Relaxed crystal structures

KNaSb2S4 (C2), relaxed in r2SCAN+rVV10:
{"group": "C2", "cell": {"a": 8.587, "b": 8.56, "c": 6.87, "beta": 123.53}, "sites": [["K", "2a", 0, 0.636, 0], ["Na", "2b", 0, 0.3627, 0.5], ["Sb", "2a", 0, 0.0994, 0], ["Sb", "2b", 0, 0.8989, 0.5], ["S", "4c", 0.2145, 0.9177, 0.9876], ["S", "4c", 0.2089, 0.0807, 0.4771]]}

Cs2Sb2TeSe3 (P-1), relaxed in r2SCAN+rVV10:
{"group": "P-1", "cell": {"a": 7.051, "b": 7.014, "c": 13.113, "alpha": 103.03, "beta": 99.33, "gamma": 105.28}, "sites": [["Cs", "2i", 0.1729, 0.4181, 0.3361], ["Cs", "2i", 0.2081, 0.8669, 0.0704], ["Sb", "2i", 0.2912, 0.9656, 0.5797], ["Sb", "2i", 0.2974, 0.3949, 0.8516], ["Se", "2i", 0.2689, 0.0128, 0.8117], ["Te", "2i", 0.2615, 0.3641, 0.6182], ["Se", "2i", 0.3261, 0.4083, 0.0898], ["Se", "2i", 0.324, 0.9654, 0.3682]]}

Cs2Sb2TeS3 (P-1), relaxed in r2SCAN+rVV10:
{"group": "P-1", "cell": {"a": 6.981, "b": 6.777, "c": 12.739, "alpha": 102.3, "beta": 99.97, "gamma": 105.61}, "sites": [["Cs", "2i", 0.1614, 0.3995, 0.3221], ["Cs", "2i", 0.2085, 0.8679, 0.071], ["Sb", "2i", 0.3, 0.966, 0.5781], ["Sb", "2i", 0.3044, 0.3958, 0.8533], ["S", "2i", 0.2833, 0.0251, 0.8124], ["Te", "2i", 0.2648, 0.3756, 0.6135], ["S", "2i", 0.3339, 0.4092, 0.0866], ["S", "2i", 0.3279, 0.956, 0.3715]]}

Cs4Sb4TeS7 (P-1), relaxed in r2SCAN+rVV10:
{"group": "P-1", "cell": {"a": 6.867, "b": 13.614, "c": 12.543, "alpha": 103.05, "beta": 99.19, "gamma": 105.29}, "sites": [["Cs", "2i", 0.1527, 0.2142, 0.3319], ["Cs", "2i", 0.1706, 0.7048, 0.3405], ["Cs", "2i", 0.2082, 0.4377, 0.0729], ["Cs", "2i", 0.2068, 0.9367, 0.0724], ["Sb", "2i", 0.2991, 0.9831, 0.5816], ["Sb", "2i", 0.3099, 0.2012, 0.8593], ["Sb", "2i", 0.2955, 0.4926, 0.584], ["Sb", "2i", 0.3047, 0.6991, 0.8402], ["Te", "2i", 0.2657, 0.1866, 0.6166], ["S", "2i", 0.2972, 0.6776, 0.6257], ["S", "2i", 0.2766, 0.0137, 0.8148], ["S", "2i", 0.2739, 0.5128, 0.8094], ["S", "2i", 0.3266, 0.9817, 0.3702], ["S", "2i", 0.338, 0.4895, 0.3709], ["S", "2i", 0.3303, 0.2077, 0.0941], ["S", "2i", 0.3227, 0.7072, 0.0834]]}

Cs4Sb4TeSe4S3 (P-1), relaxed in r2SCAN+rVV10:
{"group": "P-1", "cell": {"a": 6.935, "b": 13.809, "c": 12.786, "alpha": 102.6, "beta": 99.35, "gamma": 105.68}, "sites": [["Cs", "2i", 0.1626, 0.2155, 0.3339], ["Cs", "2i", 0.1593, 0.7068, 0.3328], ["Cs", "2i", 0.2114, 0.4367, 0.0684], ["Cs", "2i", 0.1965, 0.9334, 0.0694], ["Sb", "2i", 0.2906, 0.9834, 0.5828], ["Sb", "2i", 0.3173, 0.2057, 0.8597], ["Sb", "2i", 0.2891, 0.4922, 0.5865], ["Sb", "2i", 0.3049, 0.7008, 0.8438], ["Te", "2i", 0.275, 0.1873, 0.6203], ["Se", "2i", 0.286, 0.6832, 0.6225], ["Se", "2i", 0.2731, 0.0098, 0.8182], ["S", "2i", 0.2732, 0.5166, 0.81], ["Se", "2i", 0.3197, 0.9854, 0.366], ["Se", "2i", 0.3268, 0.4896, 0.3671], ["S", "2i", 0.3315, 0.2091, 0.093], ["S", "2i", 0.3181, 0.7059, 0.0829]]}

CsSbSe2 (C2/c), relaxed in r2SCAN:
{"group": "C2/c", "cell": {"a": 9.544, "b": 11.021, "c": 7.232, "beta": 118.87}, "sites": [["Cs", "4e", 0, 0.6579, 0.25], ["Sb", "4e", 0, 0.0745, 0.25], ["Se", "8f", 0.197, 0.9346, 0.2064]]}

Cs2Sb2TeS3 (P-1), relaxed in r2SCAN+rVV10:
{"group": "P-1", "cell": {"a": 6.7, "b": 7.143, "c": 12.7, "alpha": 103.22, "beta": 98.17, "gamma": 107.24}, "sites": [["Cs", "2i", 0.1514, 0.4567, 0.3486], ["Cs", "2i", 0.217, 0.8752, 0.0555], ["Sb", "2i", 0.2533, 1.0076, 0.5882], ["Sb", "2i", 0.3091, 0.4075, 0.8484], ["S", "2i", 0.2483, 0.0443, 0.813], ["S", "2i", 0.3061, 0.371, 0.6373], ["S", "2i", 0.3103, 0.4243, 0.0891], ["Te", "2i", 0.3393, 1.0183, 0.3625]]}

Cs2Sb2TeS3 (P-1), relaxed in r2SCAN+rVV10:
{"group": "P-1", "cell": {"a": 9.027, "b": 10.828, "c": 7.015, "alpha": 97.98, "beta": 118.07, "gamma": 87.21}, "sites": [["Cs", "2i", 0.6955, 0.4002, 0.2318], ["Cs", "2i", 0.744, 0.0787, 0.6943], ["Sb", "2i", 0.7955, 0.8317, 0.251], ["Sb", "2i", 0.7835, 0.6831, 0.7085], ["Te", "2i", 0.9828, 0.6333, 0.1829], ["S", "2i", 0.9927, 0.8199, 0.7271], ["S", "2i", 0.577, 0.7364, 0.2907], ["S", "2i", 0.6066, 0.8202, 0.8253]]}
